Relaxed structures: Cmcm FeAl6(100) on Pm-3m Na3OCl(110)

1 cell of FeAl6(100) on 2 of Na3OCl(110), with [010] along [1-10]; the film is strained by +2.3% and −1.9% in the plane and +0.2% along its normal. The learned potential PET-MAD placed the film on the substrate, for up to three pairs of terminations. DFT then relaxed up to 6 Å on each side of the interface, with the rest of the substrate held and the rest of the film rigid, and the same atoms of each slab alone.

The interface (48 Al, 12 Cl, 8 Fe, 36 Na and 12 O atoms), relaxed in r2SCAN+rVV10:
116
Lattice="0 6.2688 0 -8.8654 0 0 0 0 46.08" pbc="T T F"
Na -6.645 1.95 6.652
Na -2.212 1.95 6.652
Na -8.861 5.986 7.499
Na -4.428 5.986 7.499
O -6.646 0.061 7.668
O -2.213 0.061 7.668
Cl -8.862 3.15 7.694
Cl -4.429 3.15 7.694
Na -6.646 4.523 9.019
Na -2.213 4.523 9.019
Na -6.651 1.29 9.503
Na -2.218 1.29 9.503
O -6.647 3.116 10.778
O -2.215 3.116 10.778
Na -8.863 3.158 10.783
Na -4.43 3.158 10.783
Cl -4.435 6.247 10.875
Cl -0.003 6.247 10.875
Na -6.649 1.567 12.375
Na -2.216 1.567 12.375
Na -6.649 4.702 12.375
Na -2.216 4.702 12.375
O -6.649 0 13.942
Na -4.433 0 13.942
O -2.216 0 13.942
Na 0 0 13.942
Cl -4.433 3.134 13.942
Cl 0 3.134 13.942
Na -6.649 1.567 15.509
Na -2.216 1.567 15.509
Na -6.649 4.702 15.509
Na -2.216 4.702 15.509
Cl -4.433 0 17.076
Cl 0 0 17.076
O -6.649 3.134 17.076
Na -4.433 3.134 17.076
O -2.216 3.134 17.076
Na 0 3.134 17.076
Na -6.649 1.567 18.643
Na -2.216 1.567 18.643
Na -6.649 4.702 18.643
Na -2.216 4.702 18.643
Na -4.418 0.079 20.129
Na -8.851 6.19 20.131
O -2.2 0.001 20.196
O -6.632 6.266 20.195
Cl -0.001 3.102 20.364
Cl -4.462 3.16 20.358
Na -6.734 1.632 21.746
Na -2.307 4.63 21.744
Na -2.067 1.55 21.868
Na -6.497 4.712 21.865
Cl -4.368 0.163 22.804
Cl -8.802 6.093 22.805
Na -4.395 2.763 23.848
Na -8.829 3.48 23.833
O -6.651 2.849 23.86
O -2.219 3.403 23.86
Na -6.601 0.471 24.348
Na -2.166 5.779 24.349
Al -6.67 3.112 25.662
Al -2.233 3.142 25.663
Al -0.191 1.311 26.167
Al -4.627 4.942 26.168
Al -3.177 0.823 26.848
Al -7.609 5.431 26.849
Al -5.776 0.975 27.184
Fe -4.32 2.853 27.23
Fe -8.754 3.401 27.229
Al -1.341 5.28 27.186
Al -2.063 2.901 28.388
Al -6.496 3.353 28.388
Al -8.538 1.358 28.647
Al -4.104 4.895 28.646
Al -2.061 0.156 29.536
Al -4.38 1.755 29.452
Al -8.813 4.496 29.452
Al -6.494 6.095 29.534
Al -7.278 2.208 30.842
Al -2.845 4.045 30.842
Fe -8.658 0.236 30.888
Al -1.039 2.261 30.868
Al -5.471 3.99 30.868
Fe -4.226 6.017 30.889
Al -4.21 1.817 32.213
Al -8.639 4.435 32.211
Al -6.424 6.261 32.161
Al -1.989 6.258 32.164
Al -8.637 1.304 33.196
Al -6.425 3.128 33.25
Al -1.992 3.125 33.248
Al -4.205 4.948 33.197
Al -2.897 0.894 34.549
Al -5.509 0.887 34.551
Fe -4.202 2.885 34.552
Fe -8.645 3.366 34.552
Al -7.333 5.371 34.551
Al -1.084 5.359 34.551
Al -6.423 3.126 35.884
Al -1.987 3.125 35.887
Al -8.638 1.359 35.952
Al -4.207 4.891 35.952
Al -4.203 1.789 36.82
Al -8.636 4.464 36.824
Al -6.425 6.264 36.929
Al -1.989 6.261 36.931
Fe -8.639 0.271 38.145
Fe -4.205 5.984 38.134
Al -7.364 2.279 38.488
Al -1.042 2.28 38.491
Al -5.479 3.978 38.486
Al -2.934 3.977 38.487
Al -4.216 1.735 39.436
Al -8.637 4.522 39.439
Al -6.423 6.26 39.48
Al -1.995 6.265 39.476

The strained slab of Cmcm FeAl6(100) alone (48 Al and 8 Fe atoms), relaxed in r2SCAN+rVV10:
56
Lattice="0 6.2688 0 -8.8654 0 0 0 0 26.88" pbc="T T F"
Al -8.17 1.414 6.706
Al -1.651 2.984 6.695
Al -6.084 3.272 6.694
Al -3.738 4.842 6.705
Al -5.183 0.827 7.306
Al -0.75 5.429 7.313
Al -2.662 0.809 7.829
Al -7.093 5.446 7.829
Fe -3.959 2.816 7.976
Fe -8.392 3.439 7.976
Al -6.216 2.918 9.201
Al -1.783 3.336 9.202
Al -8.575 1.346 9.302
Al -4.142 4.909 9.302
Al -6.219 0.165 10.232
Al -3.904 1.73 10.165
Al -8.336 4.525 10.165
Al -1.786 6.09 10.233
Fe -8.511 0.235 11.603
Al -1.011 2.199 11.552
Al -7.266 2.261 11.594
Al -2.833 3.993 11.593
Al -5.442 4.054 11.552
Fe -4.079 6.019 11.603
Al -4.104 1.818 12.925
Al -8.533 4.436 12.923
Al -6.319 6.261 12.873
Al -1.884 6.258 12.875
Al -8.531 1.305 13.908
Al -4.1 4.949 13.909
Al -6.319 3.129 13.961
Al -1.886 3.126 13.959
Al -5.403 0.888 15.262
Al -2.791 0.895 15.261
Fe -4.097 2.886 15.264
Fe -8.539 3.367 15.263
Al -7.227 5.371 15.262
Al -0.978 5.36 15.263
Al -6.318 3.126 16.595
Al -1.882 3.125 16.599
Al -8.532 1.36 16.664
Al -4.101 4.891 16.663
Al -4.097 1.79 17.531
Al -8.53 4.465 17.535
Al -6.319 6.265 17.641
Al -1.884 6.262 17.642
Fe -4.1 5.985 18.846
Fe -8.534 0.271 18.857
Al -7.259 2.28 19.199
Al -0.937 2.281 19.203
Al -5.374 3.978 19.197
Al -2.829 3.977 19.199
Al -4.11 1.736 20.148
Al -8.531 4.523 20.151
Al -6.317 6.261 20.191
Al -1.889 6.266 20.187
